Relaxed surfaces of Y2CuLiSe4 (Pmn21)

Miller indices refer to the conventional cell with roughly a = 4.1 Å, b = 14.1 Å, c = 6.6 Å. A slab's termination, or an adsorbate's site, needn't be the most stable one. Unless it was free, the lattice is the bulk crystal's, which may come from another functional.

A (001) slab (4 Cu, 4 Li, 16 Se and 8 Y atoms), relaxed in r2SCAN with the first 15 atoms held:
32
Lattice="4.1317 0 0 0 14.0741 0 0 0 30.2643" pbc="T T F"
Se 2.066 13.478 11.93
Li 2.066 4.336 12.675
Y 2.066 8.666 13.29
Y 0 12.436 13.493
Cu 0 2.798 14.276
Se 0 7.551 14.786
Se 2.066 3.985 15.132
Se 2.066 11.054 15.088
Se 0 0.596 15.243
Li 0 9.738 15.988
Y 0 5.408 16.603
Y 2.066 1.638 16.806
Cu 2.066 11.276 17.59
Se 2.066 6.523 18.099
Se 0 3.02 18.401
Cu 0 2.867 8.138
Se 2.066 4.107 8.37
Se 0 0.575 8.499
Y 2.066 1.527 10.021
Y 0 5.17 10.094
Se 2.066 6.559 11.335
Cu 2.066 11.178 11.481
Se 0 10.024 11.725
Se 0 2.982 11.793
Se 0 9.96 18.402
Se 2.066 13.474 18.625
Li 2.066 4.287 19.28
Y 0 12.16 19.957
Y 2.066 8.52 20.114
Se 0 7.596 21.641
Se 2.066 11.119 21.683
Li 0 9.85 22.58

A (010) slab (2 Cu, 2 Li, 8 Se and 4 Y atoms), relaxed in r2SCAN:
16
Lattice="4.1317 0 0 0 6.6264 0 0 0 28.1824" pbc="T T F"
Se 2.066 5.16 7.628
Y 0 6.495 8.816
Cu 2.066 4.204 9.815
Se 2.066 1.683 10.011
Se 0 5.003 11.139
Li 0 2.543 11.278
Y 2.066 6.572 12.476
Se 0 1.472 13.531
Se 2.066 4.786 14.652
Y 0 3.259 15.706
Li 2.066 5.856 16.904
Se 2.066 1.689 17.043
Se 0 4.997 18.171
Cu 0 0.891 18.367
Y 2.066 3.182 19.366
Se 0 1.847 20.555

A (011) slab (4 Cu, 4 Li, 16 Se and 8 Y atoms), relaxed in r2SCAN with the first 14 atoms held:
32
Lattice="4.1317 0 0 0 15.556 0 0 0 26.5594" pbc="T T F"
Y 2.066 7.786 10.93
Y 2.066 0.102 11.11
Se 2.066 10.712 11.54
Se 0 2.032 11.964
Li 2.066 3.605 12.218
Se 0 7.414 12.759
Li 0 9.905 12.914
Se 2.066 14.383 13.645
Cu 2.066 11.978 13.708
Cu 0 2.896 14.322
Se 2.066 4.335 14.59
Se 0 11.268 14.988
Y 0 6.249 15.316
Y 0 14.105 15.503
Se 2.066 11.531 7.615
Cu 2.066 9.287 8.252
Se 2.066 1.54 8.408
Cu 0 0.33 8.717
Se 0 8.264 8.943
Y 0 11.224 9.399
Y 0 3.292 9.46
Se 2.066 5.007 10.064
Se 0 14.068 10.176
Se 0 1.367 16.231
Se 2.066 7.834 16.263
Y 2.066 3.063 16.98
Y 2.066 10.659 17.063
Se 2.066 13.6 17.493
Se 0 4.81 17.987
Li 2.066 6.461 18.314
Se 0 10.333 18.846
Li 0 12.781 18.779

A (012) slab (8 Cu, 8 Li, 32 Se and 16 Y atoms), relaxed in r2SCAN with the first 39 atoms held:
64
Lattice="4.1317 0 0 0 28.9177 0 0 0 31.4565" pbc="T T F"
Se 0 24.671 11.98
Se 0 7.663 12.225
Y 2.066 16.07 12.321
Se 2.066 21.121 12.46
Cu 0 2.92 12.818
Li 0 10.068 12.893
Y 0 27.34 13.072
Se 2.066 4.272 13.378
Se 0 17.781 13.557
Y 2.066 23.624 13.738
Cu 2.066 11.932 14.1
Li 2.066 19.268 14.131
Se 0 0.998 14.264
Y 0 5.993 14.485
Se 2.066 14.297 14.537
Se 2.066 26.36 14.941
Se 0 10.972 15.205
Se 0 22.881 15.45
Y 2.066 2.371 15.546
Se 2.066 7.422 15.686
Cu 0 18.138 16.043
Li 0 25.286 16.118
Y 0 13.64 16.297
Se 2.066 19.49 16.603
Se 0 4.082 16.782
Y 2.066 9.925 16.963
Cu 2.066 27.15 17.325
Li 2.066 5.568 17.356
Se 0 16.216 17.489
Y 0 21.211 17.71
Se 2.066 0.597 17.762
Se 2.066 12.66 18.166
Se 0 26.19 18.43
Se 0 9.182 18.675
Y 2.066 17.589 18.771
Se 2.066 22.64 18.911
Cu 0 4.438 19.268
Li 0 11.586 19.343
Y 0 28.858 19.522
Se 2.066 12.735 7.98
Cu 2.066 10.415 8.176
Se 0 9.269 8.702
Y 0 12.144 9.673
Se 2.066 18.089 10.031
Cu 0 16.853 10.063
Y 2.066 8.634 10.643
Se 0 14.718 11.034
Y 0 19.608 11.435
Se 2.066 28.059 11.358
Cu 2.066 25.749 11.46
Se 2.066 11.196 11.726
Se 2.066 5.936 19.759
Se 0 19.156 20.021
Y 2.066 25.212 20.343
Li 2.066 20.874 20.661
Se 0 2.565 20.796
Y 0 7.691 21.111
Se 2.066 27.944 21.385
Y 2.066 4.139 21.77
Se 0 24.455 22.001
Se 2.066 8.989 22.352
Li 0 26.876 22.471
Se 0 5.573 23.228
Li 2.066 7.009 23.797
